Relaxed surfaces of Nb5Mo5Si6 (Cm)

Miller indices refer to the conventional cell with roughly a = 13.9 Å, b = 5.0 Å, c = 9.8 Å, beta = 134.8°. A slab's termination, or an adsorbate's site, needn't be the most stable one. Unless it was free, the lattice is the bulk crystal's, which may come from another functional.

A (001) slab (10 Mo, 10 Nb and 12 Si atoms), relaxed in RPBE with the first 16 atoms held:
32
Lattice="5.0643 0 0 -2.5322 6.9773 0 0 0 27.7154" pbc="T T F"
Si 2.532 3.73 10.84
Si 0 5.972 10.84
Nb 1.267 1.353 10.859
Nb 3.797 1.353 10.859
Nb 0 3.816 12.268
Mo 2.532 5.864 12.31
Si 0 1.339 13.198
Nb 2.532 2.722 13.329
Mo 0 6.859 13.305
Si -1.257 4.821 14.386
Si 1.257 4.821 14.386
Mo 0 2.735 15.383
Nb 2.532 6.922 15.39
Si 2.532 1.298 15.509
Mo 2.532 3.776 16.417
Mo 0 5.851 16.45
Si -1.272 4.761 7.46
Si 1.272 4.761 7.46
Si 0 1.375 8.411
Nb 0 6.892 8.396
Mo 2.532 2.793 8.501
Mo 0 3.805 9.502
Mo 2.532 5.898 9.465
Si 2.532 5.931 17.798
Nb 1.27 1.32 17.856
Nb 3.795 1.32 17.856
Si 0 3.679 17.859
Nb 2.532 3.773 19.228
Mo 0 5.863 19.201
Mo 2.532 6.921 20.071
Si 2.532 1.25 20.321
Nb 0 2.605 20.253

A (001) slab with CO added as an adsorbate (1 C, 10 Mo, 10 Nb, 1 O and 12 Si atoms), relaxed in RPBE with the first 23 atoms held:
34
Lattice="5.0643 0 0 -2.5322 6.9773 0 0 0 27.7154" pbc="T T F"
Si -1.272 4.761 6.21
Si 1.272 4.761 6.21
Nb 0 6.892 7.146
Si 0 1.375 7.161
Mo 2.532 2.793 7.251
Mo 2.532 5.898 8.215
Mo 0 3.805 8.252
Nb 1.267 1.353 9.609
Nb 3.797 1.353 9.609
Si 2.532 3.73 9.59
Si 0 5.972 9.59
Nb 0 3.816 11.018
Mo 2.532 5.864 11.06
Si 0 1.339 11.948
Nb 2.532 2.722 12.079
Mo 0 6.859 12.055
Si -1.257 4.821 13.136
Si 1.257 4.821 13.136
Mo 0 2.735 14.133
Nb 2.532 6.922 14.14
Si 2.532 1.298 14.259
Mo 2.532 3.776 15.167
Mo 0 5.851 15.2
Si 2.556 5.937 16.523
Nb 1.275 1.315 16.648
Nb 3.802 1.299 16.634
Si -0.009 3.667 16.564
Nb 2.59 3.804 17.992
Mo -0.074 5.833 18.007
Mo 2.481 6.748 18.877
Si 2.557 1.258 19.068
Nb 0.096 2.84 19.071
C 1.361 4.857 19.462
O 0.491 4.501 20.39

A (001) slab with CO added as an adsorbate (1 C, 10 Mo, 10 Nb, 1 O and 12 Si atoms), relaxed in RPBE with the first 23 atoms held:
34
Lattice="5.0643 0 0 -2.5322 6.9773 0 0 0 27.7154" pbc="T T F"
Si -1.272 4.761 6.21
Si 1.272 4.761 6.21
Nb 0 6.892 7.146
Si 0 1.375 7.161
Mo 2.532 2.793 7.251
Mo 2.532 5.898 8.215
Mo 0 3.805 8.252
Nb 1.267 1.353 9.609
Nb 3.797 1.353 9.609
Si 2.532 3.73 9.59
Si 0 5.972 9.59
Nb 0 3.816 11.018
Mo 2.532 5.864 11.06
Si 0 1.339 11.948
Nb 2.532 2.722 12.079
Mo 0 6.859 12.055
Si -1.257 4.821 13.136
Si 1.257 4.821 13.136
Mo 0 2.735 14.133
Nb 2.532 6.922 14.14
Si 2.532 1.298 14.259
Mo 2.532 3.776 15.167
Mo 0 5.851 15.2
Si 2.552 5.931 16.544
Nb 1.269 1.338 16.623
Nb 3.798 1.317 16.638
Si -0.033 3.68 16.565
Mo -0.05 5.813 18.037
Nb 2.585 3.793 18.059
Mo 2.506 6.842 18.882
Nb 0.049 2.73 19.025
Si 2.497 1.239 19.065
C 1.092 4.713 19.464
O 2.226 5.019 20.088

A (001) slab with CO added as an adsorbate (1 C, 10 Mo, 10 Nb, 1 O and 12 Si atoms), relaxed in RPBE with the first 23 atoms held:
34
Lattice="5.0643 0 0 -2.5322 6.9773 0 0 0 27.7154" pbc="T T F"
Si -1.272 4.761 6.21
Si 1.272 4.761 6.21
Nb 0 6.892 7.146
Si 0 1.375 7.161
Mo 2.532 2.793 7.251
Mo 2.532 5.898 8.215
Mo 0 3.805 8.252
Nb 1.267 1.353 9.609
Nb 3.797 1.353 9.609
Si 2.532 3.73 9.59
Si 0 5.972 9.59
Nb 0 3.816 11.018
Mo 2.532 5.864 11.06
Si 0 1.339 11.948
Nb 2.532 2.722 12.079
Mo 0 6.859 12.055
Si -1.257 4.821 13.136
Si 1.257 4.821 13.136
Mo 0 2.735 14.133
Nb 2.532 6.922 14.14
Si 2.532 1.298 14.259
Mo 2.532 3.776 15.167
Mo 0 5.851 15.2
Si 2.552 5.95 16.531
Nb 1.285 1.336 16.607
Si 0.01 3.684 16.561
Nb 3.813 1.312 16.687
Nb 2.581 3.809 18.012
Mo -0.144 5.804 18.059
Mo 2.555 6.6 18.945
Nb 0.104 2.873 19.027
Si 2.436 1.292 19.067
C 1.153 4.895 19.53
O 1.825 5.415 20.541

A (001) slab with CO added as an adsorbate (1 C, 10 Mo, 10 Nb, 1 O and 12 Si atoms), relaxed in RPBE with the first 23 atoms held:
34
Lattice="5.0643 0 0 -2.5322 6.9773 0 0 0 27.7154" pbc="T T F"
Si -1.272 4.761 6.21
Si 1.272 4.761 6.21
Nb 0 6.892 7.146
Si 0 1.375 7.161
Mo 2.532 2.793 7.251
Mo 2.532 5.898 8.215
Mo 0 3.805 8.252
Nb 1.267 1.353 9.609
Nb 3.797 1.353 9.609
Si 2.532 3.73 9.59
Si 0 5.972 9.59
Nb 0 3.816 11.018
Mo 2.532 5.864 11.06
Si 0 1.339 11.948
Nb 2.532 2.722 12.079
Mo 0 6.859 12.055
Si -1.257 4.821 13.136
Si 1.257 4.821 13.136
Mo 0 2.735 14.133
Nb 2.532 6.922 14.14
Si 2.532 1.298 14.259
Mo 2.532 3.776 15.167
Mo 0 5.851 15.2
Nb 1.266 1.325 16.609
Nb 3.798 1.325 16.609
Si 0 3.685 16.61
Si 2.532 5.934 16.558
Nb 2.532 3.744 17.958
Mo 0 5.848 17.979
Mo 2.532 6.946 18.947
Si 2.532 1.241 18.991
Nb 0 2.725 19.099
C 0 1.027 20.627
O 0 2.034 21.325

A (110) slab (15 Mo, 15 Nb and 18 Si atoms), relaxed in r2SCAN with the first 16 atoms held:
48
Lattice="7.3652 0 0 -0.8811 7.3315 0 0 0 27.4826" pbc="T T F"
Nb 5.67 1.504 11.854
Si 1.811 4.209 12.28
Mo 3.796 5.829 12.491
Si 3.278 0.716 12.624
Nb 6.528 4.349 12.626
Mo 0.908 1.794 12.75
Si 6.088 6.925 12.996
Mo 3.818 3.139 13.407
Nb 1.038 6.32 14.084
Si 6.081 2.518 14.481
Mo 4.756 0.294 14.726
Si 2.433 1.464 14.839
Nb 5.675 5.104 14.86
Mo 1.031 3.64 14.986
Si 3.048 5.207 15.227
Nb 0.045 0.622 15.628
Nb 7.248 0.133 7.606
Nb 0.894 2.673 8.038
Si 3.476 2.752 8.009
Si 3.986 6.57 8.003
Mo 5.441 4.42 8.33
Mo 2.587 0.396 8.542
Si 0.392 5.479 8.492
Mo 5.52 1.597 8.986
Nb 2.718 4.83 9.505
Si 0.432 1.064 10.083
Mo 5.604 6.146 10.199
Nb 0.023 3.621 10.325
Si 3.297 7.256 10.406
Mo 2.748 2.144 10.563
Si 4.721 3.744 10.821
Nb 0.892 6.443 11.161
Nb 3.956 3.006 16.31
Si 0.114 5.707 16.704
Mo 2.974 0.002 16.925
Si 1.532 2.228 17.065
Nb 4.809 5.839 17.164
Mo 6.573 3.286 17.276
Si 5.293 1.056 17.422
Mo 2.117 4.581 17.886
Nb 0.234 0.505 18.562
Mo 3.104 1.662 18.935
Si 4.344 3.991 18.962
Mo 6.709 5.019 19.169
Si 0.858 2.951 19.456
Si 1.44 6.56 19.452
Nb 4.005 6.788 19.476
Nb 5.785 2.093 19.891

A (110) slab (15 Mo, 15 Nb and 18 Si atoms), relaxed in r2SCAN with the first 16 atoms held:
48
Lattice="7.3652 0 0 -0.8811 7.3315 0 0 0 27.4963" pbc="T T F"
Nb 2.742 4.813 11.854
Si 0.42 1.011 12.252
Mo 5.579 6.119 12.496
Nb 0.014 3.597 12.631
Si 3.256 7.288 12.61
Mo 2.735 2.133 12.757
Si 4.752 3.699 12.997
Nb 0.868 6.446 13.399
Nb 5.67 1.504 14.089
Si 1.811 4.209 14.514
Mo 3.796 5.829 14.725
Si 3.278 0.716 14.859
Nb 6.528 4.349 14.86
Mo 0.908 1.794 14.985
Si 6.088 6.925 15.23
Mo 3.818 3.139 15.642
Nb 4.328 3.353 7.547
Nb 1.884 2.1 8.034
Si 4.883 5.863 8.001
Si 1.168 6.879 7.962
Mo -0.226 4.669 8.322
Mo 4.314 0.654 8.531
Si 6.375 2.238 8.565
Nb 2.589 4.939 8.944
Nb 7.317 0.013 9.523
Si 3.473 2.711 10.084
Mo 5.481 4.301 10.219
Nb 0.856 2.833 10.326
Si 4.122 6.502 10.42
Mo 2.62 0.294 10.553
Si 0.401 5.445 10.8
Mo 5.522 1.622 11.19
Nb 1.027 6.337 16.324
Si 6.097 2.51 16.687
Mo 4.764 0.308 16.943
Si 2.413 1.497 17.034
Nb 5.697 5.126 17.172
Mo 1.037 3.656 17.271
Si 3.123 5.199 17.336
Nb 0.09 0.649 17.982
Nb 3.953 2.987 18.521
Mo 2.197 7.325 18.934
Si 0.084 5.745 19.026
Mo 6.732 3.278 19.167
Si 5.352 1.054 19.538
Si 1.648 2.124 19.541
Nb 4.592 5.828 19.485
Mo 2.197 4.587 19.673

A (010) slab (25 Mo, 25 Nb and 30 Si atoms), relaxed in r2SCAN:
80
Lattice="9.7875 0 0 0.0287 9.8309 0 0 0 27.3095" pbc="T T F"
Nb 2.251 1.193 7.377
Si 7.697 0.778 7.504
Si 1.042 8.864 8.634
Nb 5.464 0.09 8.678
Mo 0.036 1.387 8.733
Si 4.37 2.446 8.701
Si 9.291 3.898 8.726
Si 5.913 7.37 8.713
Mo 6.894 2.866 8.827
Nb 4.865 4.987 8.803
Nb 0.56 6.312 8.765
Mo 2.028 3.448 8.858
Mo 3.402 7.89 8.914
Mo 8.265 8.454 8.865
Nb 7.631 5.668 9.576
Nb 2.711 0.717 9.802
Si 2.726 5.672 9.892
Si 7.632 0.783 9.956
Si 5.994 4.053 11.079
Si 9.229 7.257 11.087
Mo 6.922 8.407 11.124
Nb 5.41 1.505 11.162
Si 1.068 2.365 11.166
Mo 8.323 2.945 11.173
Mo 3.433 3.47 11.175
Nb 0.543 4.912 11.173
Mo 4.928 6.367 11.15
Mo 1.981 7.835 11.16
Si 4.404 8.882 11.158
Nb 0.056 9.793 11.171
Nb 7.611 5.656 12.35
Nb 2.721 0.72 12.388
Si 7.639 0.759 12.428
Si 2.752 5.663 12.406
Mo 0.017 1.511 13.655
Si 4.337 2.367 13.655
Mo 6.856 2.899 13.655
Mo 1.972 3.494 13.655
Si 9.231 3.999 13.655
Nb 4.94 4.875 13.655
Nb 0.537 6.439 13.655
Si 5.978 7.276 13.655
Mo 3.466 7.806 13.655
Mo 8.298 8.391 13.655
Si 1.082 8.958 13.655
Nb 5.476 9.806 13.655
Nb 2.721 0.72 14.922
Si 7.639 0.759 14.881
Si 2.752 5.663 14.904
Nb 7.611 5.656 14.96
Nb 5.41 1.505 16.148
Si 1.068 2.365 16.143
Mo 8.323 2.945 16.136
Mo 3.433 3.47 16.134
Nb 0.543 4.912 16.136
Mo 1.981 7.835 16.15
Nb 0.056 9.793 16.139
Si 5.994 4.053 16.231
Mo 4.928 6.367 16.159
Si 9.229 7.257 16.223
Mo 6.922 8.407 16.186
Si 4.404 8.882 16.152
Si 7.632 0.783 17.354
Si 2.726 5.672 17.418
Nb 2.711 0.717 17.507
Nb 7.631 5.668 17.734
Mo 3.402 7.89 18.396
Mo 8.265 8.454 18.444
Mo 6.894 2.866 18.483
Mo 2.028 3.448 18.451
Nb 4.865 4.987 18.507
Nb 0.56 6.312 18.544
Nb 5.464 0.09 18.631
Mo 0.036 1.387 18.577
Si 4.37 2.446 18.608
Si 9.291 3.898 18.584
Si 5.913 7.37 18.596
Si 1.042 8.864 18.675
Si 7.697 0.778 19.805
Nb 2.251 1.193 19.933

A (11-1) slab (15 Mo, 15 Nb and 18 Si atoms), relaxed in r2SCAN with the first 16 atoms held:
48
Lattice="7.3652 0 0 0.8232 7.3382 0 0 0 27.5112" pbc="T T F"
Mo 3.559 7.123 11.85
Si 0.427 3.603 12.269
Nb 6.493 5.814 12.525
Nb 7.379 1.023 12.641
Si 4.102 4.72 12.657
Nb 2.742 2.461 12.764
Si 4.752 0.882 12.994
Mo 1.732 5.499 13.413
Mo 5.579 3.107 14.068
Si 1.811 0.364 14.508
Mo 4.641 6.166 14.752
Nb 6.528 0.264 14.868
Si 3.256 3.966 14.87
Nb 0.868 2.817 14.984
Si 6.905 5.021 15.227
Mo 3.796 1.521 15.661
Mo 4.308 1.239 7.787
Nb 1.898 2.462 7.999
Si 2.001 5.084 8.019
Si 5.72 6.152 8.041
Nb 8.02 7.306 8.213
Si 6.427 2.437 8.545
Nb 4.298 3.951 8.454
Mo 3.434 7.004 9.007
Mo 7.221 4.671 9.521
Si 3.451 1.895 10.128
Mo 5.493 0.37 10.264
Nb 0.839 1.803 10.333
Si 4.965 5.489 10.419
Nb 2.567 4.33 10.573
Si 1.23 6.545 10.785
Mo 5.503 3.04 11.207
Mo 1.83 5.586 16.291
Si 6.109 2.072 16.721
Nb 4.801 4.296 16.933
Si 2.392 3.179 17.088
Nb 6.528 6.821 17.186
Nb 1.073 0.934 17.278
Si 3.935 6.713 17.331
Mo 7.458 3.931 17.985
Mo 3.91 1.613 18.497
Mo 3.076 4.674 18.946
Si 0.938 6.152 18.991
Nb 6.658 1.324 19.334
Si 1.659 2.551 19.514
Si 5.289 3.548 19.522
Nb 5.42 6.143 19.499
Mo 2.209 0.085 19.669

A (11-2) slab (20 Mo, 20 Nb and 24 Si atoms), relaxed in r2SCAN with the first 22 atoms held:
64
Lattice="7.3652 0 0 2.5275 9.9171 0 0 0 28.0013" pbc="T T F"
Nb 8.197 6.549 11.934
Mo 5.263 8.022 11.92
Mo 7.283 3.437 12.095
Mo 3.436 5.868 12.585
Mo 5.5 1.304 12.804
Nb 2.572 2.767 12.783
Si 4.96 3.844 13.197
Nb 2.542 8.772 13.183
Si 7.28 8.487 13.435
Nb 2.742 0.084 13.94
Si 0.427 1.327 14.011
Si 1.244 4.626 13.99
Mo 6.346 5.862 14.082
Si 4.339 7.343 14.555
Nb 9.056 7.093 14.831
Si 4.102 2.15 14.86
Nb 6.493 3.186 15.234
Mo 3.559 4.659 15.22
Mo 5.579 0.074 15.395
Mo 1.732 2.505 15.886
Mo 6.323 7.858 16.104
Nb 3.395 9.321 16.083
Si 2.143 1.198 7.533
Mo 7.329 2.615 7.833
Si 5.107 3.883 8.051
Nb 2.505 4.099 8.145
Si 7.559 8.84 8.23
Mo 4.442 1.396 8.668
Nb 2.536 9.908 8.663
Mo 8.891 6.683 8.993
Mo 5.155 9.296 9.391
Mo 7.154 4.645 9.507
Nb 4.287 5.991 9.462
Si 6.587 7.203 9.74
Nb 1.72 2.284 9.859
Si 6.443 1.868 10.212
Si 2.983 7.982 10.624
Nb 4.431 3.427 10.665
Si 2.139 4.699 10.696
Mo 8.026 9.204 10.823
Si 3.533 0.826 11.255
Nb 0.895 0.535 11.526
Si 5.793 5.523 11.56
Si 3.261 0.465 16.491
Nb 8.188 5.406 16.488
Si 5.56 5.091 16.735
Nb 3.585 6.666 17.21
Si 6.905 1.259 17.305
Mo 4.644 2.521 17.346
Si 8.578 7.876 17.385
Si 2.622 4.018 17.824
Nb 7.337 3.663 18.152
Si 5.019 8.7 18.307
Mo 1.893 1.324 18.514
Nb 7.329 9.905 18.522
Mo 6.412 6.572 18.61
Mo 2.687 9.155 19.003
Mo 4.636 4.569 19.323
Nb 1.665 5.963 19.35
Si 4.031 7.033 19.844
Nb 6.568 1.862 19.872
Si 3.98 2.079 19.876
Nb 1.761 3.35 20.339
Si 6.908 4.758 20.482

A (111) slab (20 Mo, 20 Nb and 24 Si atoms), relaxed in r2SCAN with the first 22 atoms held:
64
Lattice="7.3652 0 0 -2.5855 9.9022 0 0 0 28.0081" pbc="T T F"
Nb 2.742 5.303 11.939
Mo 5.579 6.758 11.924
Nb 0.009 -0.001 12.12
Nb 0.868 7.457 12.582
Mo 2.613 0.662 12.789
Mo 5.522 2.158 12.77
Nb 0.014 4.568 13.181
Si 2.397 9.545 13.163
Si 4.752 4.825 13.461
Si 0.42 2.089 14.008
Mo 2.735 3.318 13.953
Mo 3.796 7.504 14.044
Si -1.277 8.71 14
Si 1.811 5.964 14.586
Si 4.137 1.309 14.802
Nb -0.837 6.245 14.831
Mo 6.46 0.214 15.229
Nb 1.038 8.661 15.244
Nb 5.67 3.357 15.425
Nb 1.749 0.913 15.887
Mo 0.908 4.02 16.095
Mo 3.818 5.516 16.075
Si 1.982 2.179 7.455
Mo -0.131 0.781 7.847
Nb -0.061 9.332 8.12
Si 2.487 9.273 8.113
Si 5.091 4.47 8.163
Nb 4.409 1.959 8.579
Mo -0.071 3.281 8.73
Nb -0.929 6.637 8.878
Nb 2.557 4.076 9.247
Mo 4.582 8.726 9.513
Mo 1.707 7.347 9.641
Si 4.036 6.197 9.659
Nb 1.725 1.155 9.857
Si 6.379 1.525 10.251
Si 0.434 5.32 10.613
Si -0.462 8.618 10.66
Mo 1.831 9.893 10.671
Mo 5.458 4.19 10.773
Si 3.522 2.6 11.244
Nb 0.884 2.877 11.515
Si 3.269 7.841 11.538
Si 3.252 3.018 16.448
Nb -1.699 7.933 16.497
Si 3.055 8.159 16.769
Mo 1.058 6.635 17.226
Mo 4.701 0.948 17.312
Si -0.379 2.208 17.356
Si -1.301 5.46 17.367
Si 0.143 9.322 17.813
Nb 4.804 9.668 18.143
Si 2.477 4.641 18.314
Mo 4.785 3.401 18.408
Nb 1.96 2.083 18.552
Nb 3.98 6.711 18.752
Nb 0.057 4.256 19.15
Mo -0.786 7.522 19.276
Mo 2.209 8.817 19.324
Si 1.445 6.414 19.835
Si 4.072 1.37 19.916
Nb 6.606 1.506 19.882
Mo 1.89 0.004 20.24
Si 4.478 8.635 20.529

A (31-1) slab (20 Mo, 20 Nb and 24 Si atoms), relaxed in r2SCAN with the first 22 atoms held:
64
Lattice="7.3842 0 0 2.5788 9.8898 0 0 0 28.0463" pbc="T T F"
Mo 6.213 4.846 11.919
Nb 1.696 3.359 11.958
Nb 7.03 7.956 12.131
Mo 3.539 5.527 12.602
Nb 6.296 0.25 12.757
Mo 4.37 8.655 12.789
Nb 4.418 2.644 13.184
Si 2.042 7.578 13.168
Si 7.028 2.927 13.456
Mo 1.673 1.426 13.94
Mo 7.988 5.594 14.045
Si 5.685 6.81 13.992
Si 3.963 0.156 14.055
Si 2.654 4.072 14.541
Nb 5.269 4.328 14.837
Si 2.899 9.274 14.831
Mo 7.913 8.21 15.22
Nb 3.396 6.724 15.259
Nb 6.151 1.431 15.432
Mo 5.239 8.891 15.903
Mo 3.491 2.13 16.089
Nb 7.996 3.615 16.058
Si 2.429 0.3 7.502
Mo 7.171 8.872 7.791
Si 1.948 7.392 8.06
Nb 4.492 7.38 8.148
Si 6.729 2.512 8.175
Nb 0.05 0.04 8.611
Mo 4.446 1.408 8.764
Nb 5.378 4.655 8.868
Mo 1.853 2.094 9.325
Nb 7.218 6.786 9.466
Si 7.798 4.21 9.641
Mo 2.709 5.445 9.614
Nb 5.287 9.095 9.881
Si 7.967 9.462 10.209
Si 3.973 3.418 10.613
Si 4.859 6.64 10.707
Mo 2.588 7.955 10.669
Mo 6.326 2.27 10.784
Si 0.947 0.7 11.239
Nb 3.565 0.945 11.53
Si 8.565 5.895 11.552
Si 1.182 1.056 16.438
Nb 6.128 6.032 16.499
Si 8.734 6.289 16.801
Mo 3.334 4.739 17.202
Si 4.785 0.279 17.287
Mo 9.664 8.926 17.338
Si 5.697 3.572 17.417
Si 4.301 7.431 17.786
Nb 6.991 7.759 18.167
Si 1.946 2.726 18.315
Mo 7.016 1.521 18.375
Nb 2.461 0.171 18.54
Nb 7.82 4.794 18.767
Mo 4.307 2.27 19.005
Mo 5.196 5.619 19.269
Nb 2.279 6.901 19.434
Si 3.032 4.375 19.816
Nb 7.758 9.624 19.848
Si 2.912 9.452 19.944
Mo 5.082 8.021 20.221
Si 7.258 6.721 20.558

A (31-2) slab (20 Mo, 20 Nb and 24 Si atoms), relaxed in r2SCAN with the first 22 atoms held:
64
Lattice="7.3842 0 0 -2.521 9.9046 0 0 0 28.0253" pbc="T T F"
Mo 2.888 4.598 11.903
Mo 5.824 6.043 11.941
Mo 4.954 9.161 12.113
Mo 1.113 6.74 12.607
Mo 5.658 1.42 12.772
Nb 0.23 9.833 12.798
Nb 0.169 3.833 13.185
Si 2.627 8.804 13.197
Si 4.938 4.134 13.435
Nb 2.896 2.627 13.923
Si 0.563 1.331 14.044
Si -1.115 7.996 13.982
Nb 3.98 6.731 14.094
Si 1.928 5.243 14.558
Si 4.304 0.571 14.832
Nb -0.682 5.52 14.835
Mo 1.188 7.967 15.199
Mo 4.124 9.412 15.236
Mo 5.775 2.626 15.409
Mo 1.934 0.204 15.903
Nb 1.051 3.298 16.094
Mo 3.958 4.789 16.068
Si 2.266 1.504 7.548
Nb 0.026 0.164 7.693
Si 2.709 8.694 8.083
Si 5.33 3.736 8.159
Nb 0.107 8.498 8.161
Mo 4.568 1.314 8.674
Mo 0.213 2.634 8.781
Mo -0.809 5.864 8.998
Mo 2.787 3.325 9.373
Nb 1.922 6.601 9.487
Mo 4.793 7.981 9.479
Si 4.248 5.43 9.698
Nb 1.875 0.384 9.879
Si 6.612 0.786 10.202
Si 0.637 4.618 10.635
Si -0.264 7.845 10.73
Nb 2.042 9.169 10.659
Nb 5.654 3.413 10.821
Si 3.641 1.853 11.257
Nb 1.031 2.137 11.542
Si 3.479 7.085 11.526
Si 3.444 2.277 16.477
Nb -1.548 7.214 16.483
Si 3.23 7.52 16.714
Nb 1.221 5.973 17.21
Si -0.295 1.467 17.276
Nb 4.806 0.166 17.358
Si -1.172 4.738 17.414
Si 0.223 8.56 17.825
Nb 4.989 8.964 18.137
Si 2.719 3.937 18.333
Mo 4.98 2.709 18.413
Mo 2.034 1.41 18.499
Mo 4.059 6.088 18.633
Mo 0.35 3.471 18.997
Mo 2.265 8.103 19.34
Nb -0.696 6.656 19.372
Nb 6.71 0.879 19.842
Si 1.685 5.599 19.84
Si 4.144 0.787 19.926
Nb -0.578 9.343 20.292
Si 4.577 7.911 20.484

A (51-1) slab (25 Mo, 25 Nb and 30 Si atoms), relaxed in r2SCAN with the first 24 atoms held:
80
Lattice="10.2342 0 0 -1.0142 10.9486 0 0 0 24.7161" pbc="T T F"
Si 5.328 1.857 10.558
Si 2.082 3.849 10.731
Nb 1.56 9.343 10.753
Mo 8.163 2.406 10.872
Mo 8.059 6.646 11.693
Si 3.936 5.176 11.815
Nb 3.402 10.661 11.83
Si 0.619 7.209 12.061
Mo 6.233 4.016 12.201
Si 1.915 0.398 12.348
Mo 0.436 2.535 12.261
Nb 5.982 9.059 12.292
Si 8.75 0.369 12.36
Nb 3.677 2.63 12.435
Mo 9.201 9.207 12.44
Nb 3.424 7.659 12.546
Si 9.008 4.491 12.709
Nb 6.254 1.028 12.904
Si 5.762 6.483 12.883
Mo 1.608 5.04 13.023
Mo 1.505 9.28 13.844
Nb 8.096 2.346 13.981
Si 7.616 7.81 13.966
Si 4.298 9.843 14.212
Si 5.779 10.798 7.534
Nb 6.201 5.157 7.632
Mo 0.999 1.554 7.693
Si 3.628 2.145 7.812
Si 0.419 6.042 8.015
Si 3.884 6.151 7.979
Nb 8.984 3.853 8.066
Nb 5.529 8.266 8.149
Mo 8.127 9.773 8.135
Si 8.708 1.279 8.258
Nb 6.354 2.373 8.274
Mo 1.827 3.971 8.333
Mo 2.356 8.233 8.299
Si 0.716 10.225 8.332
Nb 8.024 6.634 8.513
Mo 3.469 10.79 8.772
Mo 4.389 4.051 9.506
Nb -0.298 8.039 9.568
Si 0.214 2.548 9.748
Si 7.217 4.578 9.943
Mo 2.574 1.4 10.059
Nb 2.35 6.432 10.097
Mo 6.052 10.874 10.144
Si 7.417 8.641 10.194
Si 4.112 8.73 10.219
Nb 10.21 0.001 10.27
Mo 5.511 6.586 10.275
Nb -0.255 5.046 10.422
Mo -0.314 6.659 14.316
Nb 0.482 0.755 14.448
Si 5.549 2.993 14.481
Mo 4.124 5.166 14.458
Mo 3.608 0.885 14.573
Si 2.231 3.062 14.56
Nb 7.314 5.26 14.631
Nb 7.099 10.276 14.745
Si 2.404 7.121 14.835
Si -0.772 9.12 14.951
Nb -0.268 3.685 15.137
Mo 5.288 7.619 15.134
Mo 6.18 0.939 15.966
Nb 1.659 5.065 16.233
Si 8.96 1.494 16.389
Mo 7.264 3.448 16.427
Mo 7.786 7.709 16.388
Mo 3.256 9.331 16.39
Si 0.96 10.417 16.381
Nb 4.147 3.38 16.582
Nb 0.645 7.848 16.649
Si 5.754 5.549 16.745
Si 9.292 5.684 16.664
Nb 1.493 1.971 16.762
Si 5.874 9.453 16.993
Mo 8.614 10.098 17.022
Nb 3.544 6.806 17.123
Si 3.897 0.836 17.198
